Relaxed structures from a DFT study of an O vacancy holding one H in amorphous In-Si oxide (In:Si = 14:1)

They can include metastable forms and reference structures, such as a clean host or a free molecule. Learned potentials proposed many of the starting structures, and made any amorphous part.

A periodic cell (HIn56O91Si4, charge +1), relaxed in r2SCAN:
152
Lattice="12.5791 0 0 0 12.5791 0 0 0 12.5791" pbc="T T T"
In 9.615 7.224 0.121
O 6.211 8.754 0.102
O 3.005 4.835 0.15
O 0.373 9.778 0.177
O 7.566 6.319 0.268
In 8.467 4.259 0.402
O 12.176 4.63 0.733
In 7.582 0.529 0.776
O 5.386 0.159 0.979
In 0.297 0.687 0.953
In 3.691 1.467 1.211
O 11.092 1.881 1.165
O 7.408 10.748 1.152
O 1.688 2.338 1.336
O 7.646 2.594 1.275
O 3.774 7.056 1.285
O 11.135 7.821 1.381
O 9.73 5.41 1.519
In 0.197 6.461 1.528
In 5.27 10.62 1.559
O 10.622 10.902 1.554
O 4.638 3.371 1.651
In 6.424 7.309 1.725
O 3.152 10.253 1.89
In 12.208 9.588 2.224
In 11.165 4.027 2.531
O 8.267 8.112 2.549
In 6.495 3.493 2.747
O 1.569 5.234 2.7
O 1.054 8.05 2.749
O 8.44 12.571 2.734
In 3.567 4.991 2.752
O 5.32 8.754 2.783
In 8.923 10.288 2.78
In 10.343 0.899 2.909
O 5.585 5.654 2.89
In 3.152 8.315 2.94
O 0.081 0.64 3
O 3.224 0.992 3.296
In 9.977 7.237 3.34
O 9.719 2.79 3.408
O 11.597 5.988 3.447
O 0.903 10.927 3.467
In 1.439 2.299 3.626
In 3.03 11.533 3.572
O 5.25 11.452 3.583
O 10.654 9.307 3.741
O 7.807 4.707 3.887
O 6.116 1.913 4.005
O 12.439 3.439 4.214
In 0.866 6.395 4.406
O 3.03 6.73 4.448
Si 0.124 12.065 4.43
In 6.973 12.574 4.355
O 3.14 3.48 4.575
O 3.353 9.734 4.636
O 7.707 10.456 4.572
O 11.057 12.346 4.558
In 5.68 9.613 4.691
In 6.6 6.067 4.814
O 1.28 0.494 5.137
In 4.388 1.724 5.152
In 8.827 3.382 5.195
H 4.585 4.298 5.277
O 9.667 7.605 5.545
O 5.612 7.69 5.618
O 0.272 8.134 5.596
In 11.048 9.319 5.806
O 0.05 10.944 5.81
O 5.088 4.907 5.851
O 9.992 5.047 5.907
In 1.727 9.738 5.885
O 8.359 0.237 5.98
O 5.54 0.283 6.179
O 10.31 2.379 6.277
In 11.753 3.854 6.274
O 0.63 5.492 6.341
In 3.817 6.822 6.394
In 10.457 0.4 6.512
O 7.268 3.139 6.496
Si 9.328 6.379 6.578
In 2.439 4.041 6.675
O 7.698 6.14 6.679
O 5.987 10.008 6.713
In 8.036 10.682 6.825
O 10.121 10.896 6.939
O 3.401 2.045 7.026
O 0.808 2.769 7.122
In 1.542 0.645 7.234
O 2.42 8.306 7.298
O 2.692 11.287 7.275
In 7.242 1.277 7.459
In 0.384 7.235 7.564
In 6.265 4.522 7.734
In 4.969 11.504 7.797
O 12.075 0.287 7.962
O 10.02 6.588 8.048
In 6.243 8.211 7.98
O 8.238 8.915 8.034
O 11.601 8.859 7.991
O 4.999 6.373 8.119
O 7.083 11.878 8.366
O 11.405 4.115 8.519
In 11.608 10.921 8.567
O 5.993 2.509 8.718
In 2.553 9.809 8.881
O 4.632 9.594 8.97
O 8.76 1.378 9.107
O 1.87 1.409 9.248
In 3.953 2.08 9.207
In 0.4 3.044 9.231
O 7.761 4.695 9.234
In 9.805 8.404 9.333
O 1.237 7.053 9.426
O 4.299 0.005 9.453
In 9.857 4.918 9.481
In 2.946 5.688 9.498
O 0.842 10.829 9.668
O 4.261 4.1 9.862
O 10.003 10.75 9.937
O 6.458 7.838 10.062
In 8.297 12.118 10.114
In 7.526 2.707 10.234
O 1.512 4.349 10.378
In 1 0.158 10.616
O 9.285 6.545 10.709
In 7.112 6.094 10.765
In 4.824 8.831 10.945
O 2.566 9.141 10.909
O 11.158 8.53 11.005
In 0.604 8.285 11.06
O 6.963 10.76 11.118
O 12.536 2.198 11.156
O 9.426 3.404 11.237
O 3.912 6.761 11.203
O 6.904 0.982 11.295
In 5.126 12.484 11.345
O 6.664 4.163 11.637
In 10.545 1.622 11.715
O 3.998 1.833 11.669
O 11.898 12.359 11.812
In 4.67 3.776 11.944
In 10.731 10.56 12.018
O 9.234 0.017 12.059
O 4.404 10.64 12.082
O 8.895 9.188 12.202
In 1.123 3.722 12.329
Si 7.424 9.824 12.344
O 1.473 6.924 12.447
Si 3.034 6.469 12.548
O 2.042 12.533 12.518
In 2.327 10.462 12.561

A periodic cell (HIn56O91Si4, charge +1), relaxed in HSE06:
152
Lattice="12.5791 0 0 0 12.5791 0 0 0 12.5791" pbc="T T T"
O 2.997 4.82 0.139
O 6.205 8.762 0.107
In 9.56 7.205 0.188
O 0.406 9.752 0.177
O 7.54 6.3 0.272
In 8.444 4.24 0.397
In 7.57 0.536 0.771
O 12.204 4.615 0.795
O 5.392 0.153 1.006
In 0.297 0.672 0.959
O 11.095 1.848 1.168
O 7.417 10.736 1.151
In 3.726 1.498 1.278
O 7.613 2.597 1.278
O 3.752 7.045 1.285
O 1.699 2.313 1.355
O 11.147 7.798 1.359
O 9.716 5.379 1.497
In 0.214 6.464 1.539
O 10.61 10.838 1.513
In 5.286 10.616 1.555
O 4.634 3.397 1.698
In 6.43 7.319 1.727
O 3.178 10.237 1.877
In 12.215 9.58 2.197
O 8.31 8.094 2.506
In 11.166 4.058 2.559
O 8.447 0 2.727
O 1.6 5.272 2.717
In 6.487 3.47 2.77
In 3.583 5.009 2.782
O 1.06 8.058 2.75
O 5.325 8.757 2.773
In 8.931 10.294 2.763
In 10.337 0.925 2.916
O 5.591 5.681 2.886
In 3.157 8.305 2.945
O 0.076 0.668 3
O 3.219 0.973 3.324
O 9.734 2.811 3.401
O 11.607 6.011 3.446
In 10.016 7.279 3.354
O 0.91 10.971 3.395
In 3.038 11.513 3.54
In 1.43 2.294 3.642
O 5.257 11.437 3.588
O 10.669 9.319 3.733
O 7.773 4.669 3.902
O 6.093 1.885 4.009
O 12.46 3.467 4.222
In 0.878 6.399 4.418
Si 0.132 12.073 4.395
In 6.977 12.564 4.354
O 3.032 6.747 4.483
O 11.059 12.333 4.522
O 3.136 3.471 4.593
O 3.344 9.742 4.622
O 7.713 10.452 4.555
In 5.691 9.609 4.686
In 6.591 6.058 4.801
O 1.249 0.514 5.142
In 4.376 1.706 5.159
In 8.859 3.397 5.195
H 4.574 4.289 5.283
O 9.719 7.601 5.545
O 5.615 7.688 5.559
O 0.309 8.146 5.599
O 0.077 10.93 5.743
O 5.1 4.89 5.839
In 11.087 9.33 5.79
O 10.034 5.042 5.902
In 1.756 9.746 5.899
O 8.351 0.225 5.982
O 5.538 0.291 6.199
O 10.344 2.355 6.224
In 11.768 3.842 6.291
O 0.621 5.505 6.348
In 3.86 6.82 6.416
In 10.458 0.379 6.467
O 7.323 3.132 6.5
O 7.743 6.122 6.622
Si 9.364 6.372 6.564
In 2.437 4.054 6.686
O 6 9.995 6.715
In 8.045 10.677 6.827
O 10.126 10.882 6.908
O 3.372 2.031 7.008
In 1.516 0.644 7.235
O 0.814 2.793 7.16
O 2.441 8.322 7.319
O 2.697 11.296 7.278
In 7.24 1.281 7.458
In 0.419 7.26 7.552
In 6.347 4.554 7.69
In 4.993 11.505 7.805
O 12.058 0.255 7.908
In 6.257 8.242 8.025
O 11.61 8.866 7.963
O 5.138 6.39 8.058
O 10.014 6.577 8.052
O 8.245 8.917 8.056
O 7.094 11.874 8.352
O 11.357 4.052 8.543
In 11.589 10.917 8.571
O 5.984 2.571 8.69
In 2.561 9.838 8.883
O 4.636 9.62 8.986
O 8.701 1.389 9.11
In 3.948 2.081 9.131
O 1.847 1.395 9.252
In 0.374 3.026 9.257
O 7.777 4.715 9.251
In 9.828 8.394 9.316
O 4.34 0.048 9.445
O 1.201 7.048 9.43
In 9.861 4.925 9.507
In 2.827 5.639 9.554
O 0.843 10.858 9.632
O 4.132 4.051 9.886
O 9.987 10.797 9.924
O 6.43 7.835 10.096
In 8.273 12.134 10.118
In 7.498 2.715 10.23
O 1.392 4.363 10.432
In 0.977 0.148 10.626
O 9.311 6.549 10.74
In 7.131 6.105 10.768
O 11.192 8.611 10.934
O 2.562 9.16 10.896
In 4.808 8.837 10.954
In 0.613 8.286 11.071
O 6.978 10.763 11.125
O 12.519 2.172 11.174
O 3.866 6.756 11.192
O 6.87 0.995 11.297
O 9.399 3.384 11.253
In 5.089 12.522 11.368
O 6.627 4.174 11.615
In 10.536 1.617 11.741
O 3.988 1.823 11.761
O 11.88 12.342 11.822
In 4.647 3.763 11.931
In 10.72 10.548 11.988
O 9.204 0.049 12.053
O 4.408 10.658 12.075
O 8.887 9.161 12.189
Si 7.428 9.819 12.339
In 1.109 3.69 12.369
O 1.46 6.91 12.445
O 2.002 12.506 12.501
Si 3.019 6.454 12.552
In 2.337 10.46 12.565

A periodic cell (HIn56O91Si4, charge +1), relaxed in r2SCAN:
152
Lattice="12.5791 0 0 0 12.5791 0 0 0 12.5791" pbc="T T T"
Si 3.054 6.498 0.01
In 2.356 10.455 0.008
O 3.04 4.871 0.243
O 0.389 9.823 0.184
O 7.466 6.226 0.293
In 9.454 7.254 0.264
In 8.515 4.226 0.375
In 7.597 0.492 0.77
O 12.276 4.674 0.828
O 5.435 0.112 0.896
In 0.37 0.683 0.971
In 3.663 1.363 1.049
O 3.941 7.251 1.125
O 7.354 10.627 1.113
O 11.147 1.883 1.171
O 1.683 2.393 1.267
O 7.727 2.551 1.255
O 11.066 7.85 1.395
O 9.729 5.369 1.536
In 0.165 6.547 1.532
O 4.723 3.258 1.556
In 5.251 10.624 1.573
O 10.577 10.922 1.556
In 6.3 7.253 1.716
O 3.155 10.247 1.963
In 12.14 9.648 2.225
O 8.297 8.055 2.352
In 11.213 3.992 2.524
In 6.553 3.465 2.687
In 3.53 4.575 2.741
O 1.909 5.759 2.749
O 0.943 8.163 2.657
O 8.442 12.519 2.713
In 3.057 8.24 2.75
In 8.867 10.247 2.754
O 2.99 0.823 2.905
In 10.377 0.804 2.87
O 5.289 8.705 2.854
O 0.055 0.513 2.991
O 5.409 5.628 2.995
O 9.786 2.732 3.381
O 11.606 5.984 3.435
In 9.957 7.238 3.378
O 5.361 11.464 3.524
O 0.915 10.808 3.613
In 1.467 2.105 3.675
In 3.153 11.604 3.692
O 10.579 9.314 3.761
O 6.163 1.899 3.925
O 7.708 4.697 3.944
O 0.027 3.507 4.15
In 6.983 0.004 4.361
O 3.193 3.211 4.411
In 0.82 6.439 4.457
Si 0.13 11.981 4.514
O 7.709 10.397 4.568
O 11.07 12.299 4.595
O 2.558 7.753 4.697
In 5.628 9.626 4.706
In 6.301 5.838 4.975
O 3.533 10.153 5.021
In 8.895 3.375 5.124
O 1.272 0.467 5.154
H 3.008 5.526 5.224
O 9.528 7.608 5.549
In 4.993 2.334 5.578
O 0.016 8.069 5.626
In 1.618 9.553 5.571
In 10.944 9.334 5.84
O 8.44 0.201 5.948
O 9.991 5.06 5.888
O 5.482 7.599 5.93
O 0.061 10.91 5.925
O 5.165 4.479 6.131
O 5.668 0.411 6.221
O 10.405 2.419 6.22
In 11.827 3.905 6.247
O 7.347 2.914 6.39
In 2.583 4.094 6.403
O 0.631 5.537 6.379
In 3.505 7.103 6.402
In 10.521 0.445 6.516
Si 9.279 6.358 6.58
O 7.65 6.053 6.707
O 6.04 10.101 6.67
In 8.084 10.713 6.79
O 10.139 10.943 6.97
O 3.526 2.249 7.124
O 0.941 2.865 7.068
In 1.659 0.748 7.229
O 2.168 8.506 7.382
O 2.801 11.537 7.405
In 7.392 1.168 7.53
In 0.281 7.263 7.63
In 6.511 4.318 7.71
In 4.959 11.609 7.718
O 3.207 5.626 7.757
In 6.277 8.389 7.914
O 12.134 0.382 7.958
O 9.976 6.6 8.048
O 11.526 8.892 8.038
O 8.251 8.976 8.113
O 7.135 11.824 8.39
O 11.419 4.127 8.491
In 11.663 10.973 8.517
O 6.107 2.458 8.749
In 2.542 10.007 8.829
O 4.643 9.591 8.91
O 8.878 1.331 9.135
In 0.379 2.989 9.167
O 7.859 4.639 9.243
O 1.915 1.457 9.266
In 4.012 2.136 9.277
In 9.842 8.458 9.388
O 4.398 0.048 9.452
In 9.935 4.97 9.527
O 1.006 6.973 9.526
In 2.743 5.676 9.717
O 6.014 7.358 9.685
O 0.814 10.889 9.692
O 4.262 4.152 9.941
O 10.067 10.784 9.926
In 8.356 12.065 10.126
In 7.619 2.654 10.271
O 1.428 4.276 10.409
In 1.003 0.199 10.61
In 7.116 6.049 10.754
O 9.242 6.562 10.768
O 2.554 9.201 10.832
In 4.75 8.752 10.866
O 11.169 8.579 11.041
O 12.507 2.179 11.106
In 0.608 8.341 11.065
O 6.939 10.721 11.059
O 9.502 3.389 11.239
O 3.84 6.758 11.187
O 6.983 0.926 11.28
In 5.215 12.389 11.299
O 4.077 1.822 11.598
O 6.721 4.099 11.617
In 10.573 1.571 11.734
O 11.941 12.359 11.867
In 4.707 3.776 11.958
In 10.758 10.564 12.011
O 8.877 9.183 12.093
O 4.428 10.555 12.101
O 9.269 12.537 12.087
In 1.091 3.697 12.323
Si 7.389 9.763 12.276
O 1.507 6.984 12.491
O 6.252 8.59 12.469
O 2.098 12.537 12.477

A periodic cell (HIn56O91Si4, charge +1), relaxed in HSE06:
152
Lattice="12.5791 0 0 0 12.5791 0 0 0 12.5791" pbc="T T T"
Si 3.05 6.495 -0.001
In 2.363 10.46 0.006
O 3.041 4.872 0.22
O 0.413 9.807 0.176
O 7.448 6.228 0.3
In 9.432 7.236 0.296
In 8.492 4.218 0.369
In 7.601 0.49 0.767
O 5.444 0.11 0.915
O 12.308 4.67 0.867
In 0.37 0.686 0.967
In 3.674 1.381 1.08
O 3.931 7.248 1.114
O 7.364 10.617 1.124
O 11.146 1.863 1.171
O 1.686 2.379 1.248
O 7.704 2.55 1.247
O 11.078 7.825 1.377
O 9.726 5.345 1.504
In 0.183 6.549 1.536
O 10.564 10.857 1.518
O 4.719 3.293 1.592
In 5.265 10.619 1.569
In 6.306 7.262 1.733
O 3.176 10.227 1.947
In 12.145 9.636 2.194
O 8.318 8.036 2.359
In 11.22 4.017 2.534
In 6.549 3.407 2.706
O 0.949 8.165 2.653
In 3.06 8.225 2.742
O 8.457 12.529 2.71
In 3.554 4.603 2.8
O 1.925 5.763 2.766
In 8.875 10.25 2.75
O 2.983 0.823 2.912
In 10.375 0.842 2.881
O 5.293 8.709 2.865
O 0.06 0.532 2.984
O 5.392 5.693 3.038
O 9.791 2.762 3.365
O 11.612 5.998 3.431
In 9.99 7.269 3.382
O 5.36 11.458 3.522
O 0.923 10.832 3.558
In 3.15 11.588 3.649
In 1.465 2.107 3.685
O 10.588 9.321 3.753
O 6.139 1.864 3.948
O 7.656 4.645 3.955
O 0.037 3.514 4.147
O 3.188 3.212 4.423
In 6.987 12.567 4.366
In 0.826 6.432 4.461
Si 0.137 11.988 4.477
O 7.702 10.397 4.556
O 11.073 12.296 4.558
O 2.574 7.746 4.692
In 5.614 9.638 4.71
In 6.286 5.828 4.989
O 3.52 10.172 5.007
In 8.921 3.388 5.118
O 1.25 0.479 5.157
H 3.026 5.513 5.239
O 9.564 7.598 5.544
In 1.623 9.545 5.537
In 4.977 2.318 5.591
O 0.035 8.071 5.617
In 10.97 9.339 5.823
O 10.016 5.052 5.889
O 0.072 10.896 5.862
O 8.436 0.179 5.954
O 5.478 7.582 5.985
O 5.198 4.444 6.147
O 5.676 0.422 6.247
O 10.438 2.396 6.16
In 11.839 3.892 6.261
O 7.412 2.889 6.396
In 2.585 4.092 6.425
O 0.615 5.549 6.38
In 3.501 7.105 6.412
In 10.524 0.425 6.473
Si 9.3 6.351 6.57
O 7.678 6.027 6.67
O 6.037 10.107 6.667
In 8.086 10.704 6.791
O 10.142 10.927 6.942
O 3.513 2.248 7.125
O 0.946 2.881 7.099
In 1.633 0.74 7.235
O 2.176 8.53 7.362
O 2.822 11.569 7.437
In 7.394 1.157 7.536
In 0.305 7.288 7.619
In 6.589 4.297 7.677
In 4.969 11.621 7.732
O 3.18 5.634 7.766
O 12.116 0.346 7.907
In 6.262 8.422 7.942
O 9.966 6.591 8.05
O 11.526 8.895 8.014
O 8.245 8.968 8.108
O 7.145 11.812 8.386
O 11.382 4.079 8.508
In 11.639 10.97 8.522
O 6.109 2.485 8.738
In 2.539 10.019 8.819
O 4.639 9.601 8.922
O 8.837 1.333 9.145
In 0.375 2.999 9.19
O 1.894 1.454 9.272
In 4.01 2.132 9.257
O 7.859 4.652 9.255
In 9.849 8.454 9.362
O 4.44 0.08 9.461
In 9.928 4.967 9.534
O 1.014 7.006 9.51
In 2.711 5.666 9.724
O 6.037 7.392 9.717
O 0.813 10.92 9.654
O 10.05 10.805 9.917
O 4.167 4.105 9.974
In 8.34 12.074 10.133
In 7.599 2.654 10.276
O 1.343 4.328 10.431
In 0.994 0.194 10.62
In 7.133 6.064 10.759
O 9.259 6.545 10.787
O 2.548 9.23 10.821
In 4.742 8.762 10.874
O 11.19 8.629 10.984
O 12.499 2.169 11.112
In 0.616 8.342 11.067
O 6.953 10.728 11.081
O 3.813 6.771 11.169
O 6.972 0.931 11.291
O 9.476 3.368 11.252
In 5.206 12.41 11.322
O 4.087 1.813 11.647
O 6.696 4.117 11.603
In 10.572 1.571 11.749
O 11.937 12.352 11.872
In 4.695 3.77 11.964
In 10.749 10.561 11.989
O 8.868 9.152 12.093
O 4.431 10.57 12.099
O 9.261 12.556 12.08
In 1.089 3.694 12.334
Si 7.393 9.757 12.285
O 1.503 6.98 12.487
O 6.237 8.607 12.489
O 2.08 12.525 12.473
